Relaxed structures: Fm-3m Al(100) on P-6m2 WN(10-12)

4 cells of Al(100) on 2 of WN(10-12), with [01-1] along [1-210]; the film is strained by +1.5% and +1.1% in the plane and −1.3% along its normal. The learned potential PET-MAD placed the film on the substrate, for up to three pairs of terminations. DFT then relaxed up to 6 Å on each side of the interface, with the rest of the substrate held and the rest of the film rigid, and the same atoms of each slab alone.

The interface (Al24N20W20), relaxed in r2SCAN+rVV10:
64
Lattice="5.6898 0 0 0 5.7113 0 0 0 38.4" pbc="T T F"
N 0.001 4.774 7.56
N 2.846 4.774 7.56
W 1.426 3.651 8.294
W 4.271 3.651 8.294
N 1.424 1.555 8.722
N 4.269 1.555 8.722
W 0.001 0.154 9.349
W 2.846 0.154 9.349
N 0.004 3.664 9.923
N 2.849 3.664 9.923
W 1.425 2.228 10.694
W 4.27 2.228 10.694
N 1.422 0.119 11.029
N 4.267 0.119 11.029
W 0.001 4.408 11.899
W 2.846 4.408 11.899
N 0 2.233 12.315
N 2.845 2.233 12.315
W 1.422 0.795 13.136
W 4.267 0.795 13.136
N 1.422 4.359 13.551
N 4.267 4.359 13.551
W 0 2.934 14.363
W 2.845 2.934 14.363
N 0 0.745 14.817
N 2.845 0.745 14.817
W 1.422 5.034 15.633
W 4.267 5.034 15.633
N 1.422 2.918 16.009
N 4.267 2.918 16.009
W 0 1.514 16.842
W 2.845 1.514 16.842
N 0 5.038 17.262
N 2.845 5.038 17.262
W 1.422 3.645 18.15
W 4.267 3.645 18.152
N 1.422 1.552 18.399
N 4.267 1.552 18.4
W 0 0.097 19.276
W 2.845 0.097 19.276
Al 1.422 4.251 20.956
Al 4.267 4.252 20.956
Al 1.423 1.537 21.082
Al 4.268 1.538 21.081
Al 0.001 0.057 22.992
Al 2.845 0.057 22.992
Al 0 2.952 23.076
Al 2.845 2.952 23.076
Al 1.423 1.518 25.073
Al 4.268 1.518 25.073
Al 1.423 4.388 25.08
Al 4.268 4.388 25.081
Al 0 0.095 27.111
Al 2.845 0.095 27.111
Al 0 2.95 27.111
Al 2.845 2.95 27.111
Al 1.421 1.521 29.104
Al 4.266 1.521 29.104
Al 1.421 4.377 29.104
Al 4.266 4.377 29.104
Al 2.843 0.091 31.112
Al 5.688 0.091 31.112
Al 2.843 2.947 31.112
Al 5.688 2.947 31.112

The strained slab of Fm-3m Al(100) alone (Al24), relaxed in r2SCAN+rVV10:
24
Lattice="5.6898 0 0 0 5.7113 0 0 0 23.04" pbc="T T F"
Al 1.425 1.543 6.389
Al 4.27 1.543 6.389
Al 1.425 4.399 6.389
Al 4.27 4.399 6.389
Al 0.003 0.116 8.399
Al 2.847 0.116 8.399
Al 0.003 2.972 8.399
Al 2.847 2.972 8.399
Al 1.426 1.544 10.467
Al 4.271 1.544 10.467
Al 1.426 4.4 10.467
Al 4.271 4.4 10.467
Al 0.004 0.116 12.52
Al 2.848 0.116 12.52
Al 0.004 2.972 12.52
Al 2.848 2.972 12.52
Al 1.424 1.543 14.512
Al 4.269 1.543 14.512
Al 1.424 4.399 14.512
Al 4.269 4.399 14.512
Al 0.001 0.113 16.52
Al 2.846 0.113 16.52
Al 0.001 2.969 16.52
Al 2.846 2.969 16.52
